Relaxed structures from a DFT study of Ruddlesden-Popper Sr3Hf2O7; (001) film at 0% biaxial strain

They can include metastable forms, forms that only their symmetry keeps from distorting, and reference structures, such as a clean host or a free molecule. Many lattices were held, and may come from another functional. Learned potentials proposed many of the starting structures, and made any amorphous part.

A crystal, started in the Ruddlesden–Popper n = 2 structure (Sr3Hf2O7), loosely relaxed in PBEsol while clamped as a (001) film:
{"group": "C2/c", "cell": {"a": 20.806, "b": 5.77, "c": 5.77, "beta": 90.72}, "sites": [["Hf", "8f", 0.0989, 0.2506, 0.7478], ["O", "4e", 0, 0.311, 0.75], ["O", "8f", 0.0864, 0.0353, 0.0361], ["O", "8f", 0.1091, 0.463, 0.4643], ["O", "8f", 0.197, 0.1923, 0.7737], ["Sr", "4e", 0, 0.2523, 0.25], ["Sr", "8f", 0.1882, 0.2377, 0.23]]}

A crystal, started in the Ruddlesden–Popper n = 2 structure (Sr3Hf2O7), relaxed in PBEsol while clamped as a (001) film:
{"group": "Cmc2_1", "cell": {"a": 20.754, "b": 5.77, "c": 5.77}, "sites": [["Hf", "8b", 0.0989, 0.2514, 0.0095], ["O", "4a", 0, 0.3181, 0.9952], ["O", "8b", 0.0847, 0.034, 0.2948], ["O", "8b", 0.1108, 0.464, 0.7243], ["O", "8b", 0.197, 0.1886, 0.0297], ["Sr", "4a", 0, 0.2465, 0.538], ["Sr", "8b", 0.1887, 0.2391, 0.4831]]}

A crystal, started in the Ruddlesden–Popper n = 2 structure (Sr3Hf2O7), relaxed in r2SCAN+rVV10 while clamped as a (001) film:
{"group": "Cmc2_1", "cell": {"a": 20.848, "b": 5.768, "c": 5.768}, "sites": [["Hf", "8b", 0.0987, 0.2512, 0.0098], ["O", "4a", 0, 0.3127, 0.9975], ["O", "8b", 0.0856, 0.0331, 0.2936], ["O", "8b", 0.1093, 0.4653, 0.7256], ["O", "8b", 0.1968, 0.1943, 0.0252], ["Sr", "4a", 0, 0.2476, 0.5344], ["Sr", "8b", 0.1885, 0.2402, 0.4877]]}

A crystal, started in the Ruddlesden–Popper n = 2 structure (Sr3Hf2O7), relaxed in LDA while clamped as a (001) film:
{"group": "Cmc2_1", "cell": {"a": 20.567, "b": 5.72, "c": 5.72}, "sites": [["Hf", "8b", 0.0989, 0.2513, 0.0096], ["O", "4a", 0, 0.3208, 0.9941], ["O", "8b", 0.0842, 0.0353, 0.2961], ["O", "8b", 0.1112, 0.4624, 0.7227], ["O", "8b", 0.1972, 0.1869, 0.031], ["Sr", "4a", 0, 0.246, 0.5402], ["Sr", "8b", 0.1888, 0.2397, 0.4814]]}
